Relaxed structures: SrLaAg2Ge2

One point defect at a time was put into SrLaAg2Ge2: Sr vacancy; Ag vacancy; H interstitial. The perfect cell has 24 atoms. Its lattice was held, and the atoms relaxed.

A neutral Sr vacancy in SrLaAg2Ge2 (P-3m1), 24-atom cell, relaxed in r2SCAN:
{"group": "P-3m1", "cell": {"a": 8.997, "c": 8.557}, "sites": [["Ag", "2d", "1/3", "2/3", 0.2494], ["Ag", "6i", 0.1637, 0.3275, 0.7541], ["Ge", "2d", "1/3", "2/3", 0.7401], ["Ge", "6i", 0.1681, 0.3362, 0.2751], ["La", "1b", 0, 0, 0.5], ["La", "3f", 0, 0.5, 0.5], ["Sr", "3e", 0, 0.5, 0]]}

A neutral Sr vacancy in SrLaAg2Ge2 (P-3m1), 24-atom cell, relaxed in PBEsol:
{"group": "P-3m1", "cell": {"a": 9.063, "c": 8.037}, "sites": [["Ag", "2d", "1/3", "2/3", 0.2535], ["Ag", "6i", 0.1648, 0.3296, 0.7468], ["Ge", "2d", "1/3", "2/3", 0.7289], ["Ge", "6i", 0.1668, 0.3336, 0.2817], ["La", "1b", 0, 0, 0.5], ["La", "3f", 0, 0.5, 0.5], ["Sr", "3e", 0, 0.5, 0]]}

A neutral Ag vacancy in SrLaAg2Ge2 (P-3m1), 24-atom cell, relaxed in r2SCAN:
{"group": "P3m1", "cell": {"a": 8.997, "c": 8.557}, "sites": [["Ag", "1b", "1/3", "2/3", 0.7481], ["Ag", "3d", 0.0006, 0.5003, 0.2516], ["Ag", "3d", 0.3325, 0.1663, 0.7493], ["Ge", "1a", 0, 0, 0.7298], ["Ge", "1b", "1/3", "2/3", 0.2773], ["Ge", "3d", 0.0012, 0.5006, 0.7308], ["Ge", "3d", 0.3391, 0.1695, 0.264], ["La", "1c", "2/3", "1/3", 0.5063], ["La", "3d", 0.1643, 0.3286, 0.4968], ["Sr", "1c", "2/3", "1/3", 0.9993], ["Sr", "3d", 0.1642, 0.3285, 0.0024]]}

A neutral Ag vacancy in SrLaAg2Ge2 (P-3m1), 24-atom cell, relaxed in PBEsol:
{"group": "P3m1", "cell": {"a": 9.063, "c": 8.037}, "sites": [["Ag", "1b", "1/3", "2/3", 0.7223], ["Ag", "3d", 0.0026, 0.5013, 0.2594], ["Ag", "3d", 0.3328, 0.1664, 0.7515], ["Ge", "1a", 0, 0, 0.732], ["Ge", "1b", "1/3", "2/3", 0.2992], ["Ge", "3d", 0.0018, 0.5009, 0.7162], ["Ge", "3d", 0.3407, 0.1703, 0.2708], ["La", "1c", "2/3", "1/3", 0.5064], ["La", "3d", 0.1581, 0.3162, 0.4958], ["Sr", "1c", "2/3", "1/3", 0.0012], ["Sr", "3d", 0.1655, 0.331, 0.001]]}

A neutral H interstitial in SrLaAg2Ge2 (P-3m1), 24-atom cell, relaxed in r2SCAN:
25
Lattice="0 0 -8.5571 -8.9965 0 0 -4.4982 7.7912 0" pbc="T T T"
H -6.718 1.316 -8.003
Ge -6.718 1.316 -6.361
Ag -6.718 6.51 -6.433
Ge -2.219 1.316 -6.331
Ag -8.979 2.621 -6.317
Ag -4.456 2.621 -6.316
Ge -8.967 5.211 -6.332
Ge -4.469 5.211 -6.331
Ag -11.216 6.496 -6.317
La -6.718 3.985 -4.287
La -8.904 7.772 -4.287
La -4.531 7.773 -4.287
La -11.215 3.913 -4.25
Ge -8.952 2.606 -2.398
Ge -4.483 2.606 -2.398
Ge -11.216 6.527 -2.398
Ge -6.718 6.51 -2.304
Ag -6.718 1.316 -2.197
Ag -2.219 1.323 -2.138
Ag -8.973 5.208 -2.137
Ag -4.462 5.208 -2.138
Sr -8.975 0.012 -0.023
Sr -4.46 0.013 -0.023
Sr -11.216 3.913 0.001
Sr -6.717 3.922 -0.023

A neutral H interstitial in SrLaAg2Ge2 (P-3m1), 24-atom cell, relaxed in PBEsol:
25
Lattice="0 0 -8.0367 -9.063 0 0 -4.5315 7.8488 0" pbc="T T T"
Sr -11.298 3.942 -8.03
H -6.767 1.325 -7.68
Ge -6.767 1.325 -5.981
Ag -6.767 6.558 -6.032
Ge -2.236 1.328 -5.911
Ge -9.035 5.249 -5.91
Ge -4.499 5.249 -5.911
Ag -9.033 2.634 -5.844
Ag -4.501 2.634 -5.844
Ag -11.299 6.558 -5.844
La -11.299 3.942 -3.998
La -6.767 4.017 -4.018
La -8.968 7.829 -4.018
La -4.567 7.829 -4.018
Ge -9.022 2.627 -2.356
Ge -4.513 2.627 -2.356
Ge -11.299 6.571 -2.356
Ge -6.767 6.558 -2.177
Ag -6.767 1.325 -2.05
Ag -2.236 1.332 -1.994
Ag -9.038 5.247 -1.995
Ag -4.496 5.247 -1.994
Sr -9.025 0.022 -0.01
Sr -4.51 0.022 -0.01
Sr -6.767 3.932 -0.01
